Relaxed structures: Fm-3m Pb(100) on P4/nmm SnO(001)

5 cells of Pb(100) on 4 of SnO(001), with [031] along [100]; the film is strained by −3.2% and −3.2% in the plane and +5.8% along its normal. The learned potential PET-MAD placed the film on the substrate, for up to three pairs of terminations. DFT then relaxed up to 6 Å on each side of the interface, with the rest of the substrate held and the rest of the film rigid, and the same atoms of each slab alone.

The interface (O40Pb25Sn40), relaxed in r2SCAN+rVV10:
105
Lattice="7.5945 0 0 0 7.5945 0 0 0 50.4" pbc="T T F"
Sn 3.792 1.901 7.602
Sn 7.59 1.901 7.602
Sn 3.792 5.698 7.602
Sn 7.59 5.698 7.602
O 3.792 0.004 8.764
O 7.589 0.004 8.764
O 1.893 1.902 8.764
O 5.69 1.902 8.764
O 3.792 3.801 8.764
O 7.589 3.801 8.764
O 1.893 5.699 8.764
O 5.69 5.699 8.764
Sn 1.894 0.003 9.916
Sn 5.692 0.003 9.916
Sn 1.894 3.801 9.916
Sn 5.692 3.801 9.916
Sn 0 1.899 12.508
Sn 3.797 1.899 12.508
Sn 0 5.696 12.508
Sn 3.797 5.696 12.508
O 0 0 13.659
O 3.797 0 13.659
O 1.899 1.899 13.659
O 5.696 1.899 13.659
O 0 3.797 13.659
O 3.797 3.797 13.659
O 1.899 5.696 13.659
O 5.696 5.696 13.659
Sn 1.899 0 14.811
Sn 5.696 0 14.811
Sn 1.899 3.797 14.811
Sn 5.696 3.797 14.811
Sn 0 1.899 17.278
Sn 3.797 1.899 17.278
Sn 0 5.696 17.278
Sn 3.797 5.696 17.278
O 0 0 18.43
O 3.797 0 18.43
O 1.899 1.899 18.43
O 5.696 1.899 18.43
O 0 3.797 18.43
O 3.797 3.797 18.43
O 1.899 5.696 18.43
O 5.696 5.696 18.43
Sn 1.899 0 19.582
Sn 5.696 0 19.582
Sn 1.899 3.797 19.582
Sn 5.696 3.797 19.582
Sn 0 1.899 22.049
Sn 3.797 1.899 22.049
Sn 0 5.696 22.049
Sn 3.797 5.696 22.049
O 0 0 23.201
O 3.797 0 23.201
O 1.899 1.899 23.201
O 5.696 1.899 23.201
O 0 3.797 23.201
O 3.797 3.797 23.201
O 1.899 5.696 23.201
O 5.696 5.696 23.201
Sn 1.899 0 24.352
Sn 5.696 0 24.352
Sn 1.899 3.797 24.352
Sn 5.696 3.797 24.352
Sn 0.016 1.888 26.899
Sn 3.786 1.889 26.9
Sn 0.016 5.712 26.9
Sn 3.787 5.713 26.9
O 3.804 0.005 28.049
O 7.593 0.002 28.049
O 1.899 1.907 28.049
O 1.902 5.695 28.049
O 5.696 1.904 28.054
O 0 3.798 28.054
O 3.802 3.803 28.054
O 5.701 5.697 28.054
Sn 5.698 3.8 29.146
Sn 5.699 0.004 29.21
Sn 1.901 3.802 29.21
Sn 1.901 0.005 29.263
Pb 7.31 0.871 32.273
Pb 2.738 2.248 32.276
Pb 5.713 3.843 32.345
Pb 1.097 5.435 32.281
Pb 4.123 6.824 32.284
Pb 1.914 0.054 34.861
Pb 4.923 1.529 34.857
Pb 0.44 3.057 34.851
Pb 3.394 4.643 34.861
Pb 6.509 6.17 34.856
Pb 7.235 0.812 37.361
Pb 2.678 2.331 37.361
Pb 5.716 3.85 37.361
Pb 1.159 5.368 37.361
Pb 4.197 6.887 37.361
Pb 1.917 0.049 40.087
Pb 4.955 1.568 40.087
Pb 0.399 3.087 40.087
Pb 3.436 4.606 40.087
Pb 6.474 6.125 40.087
Pb 7.234 0.809 42.6
Pb 2.678 2.328 42.6
Pb 5.715 3.847 42.6
Pb 1.159 5.366 42.6
Pb 4.197 6.885 42.6

The strained slab of Fm-3m Pb(100) alone (Pb25), relaxed in r2SCAN+rVV10:
25
Lattice="7.5945 0 0 0 7.5945 0 0 0 24" pbc="T T F"
Pb 7.235 0.821 7.003
Pb 2.68 2.339 7.003
Pb 5.717 3.86 7.002
Pb 1.161 5.377 7.003
Pb 4.199 6.894 7.002
Pb 1.92 0.06 9.404
Pb 4.957 1.58 9.403
Pb 0.401 3.099 9.404
Pb 3.439 4.617 9.404
Pb 6.477 6.136 9.404
Pb 7.241 0.82 11.992
Pb 2.685 2.339 11.992
Pb 5.723 3.858 11.992
Pb 1.166 5.377 11.992
Pb 4.204 6.895 11.992
Pb 1.924 0.057 14.718
Pb 4.962 1.576 14.718
Pb 0.405 3.095 14.718
Pb 3.443 4.614 14.718
Pb 6.481 6.133 14.718
Pb 7.241 0.817 17.231
Pb 2.684 2.336 17.231
Pb 5.722 3.855 17.231
Pb 1.166 5.374 17.231
Pb 4.203 6.893 17.231
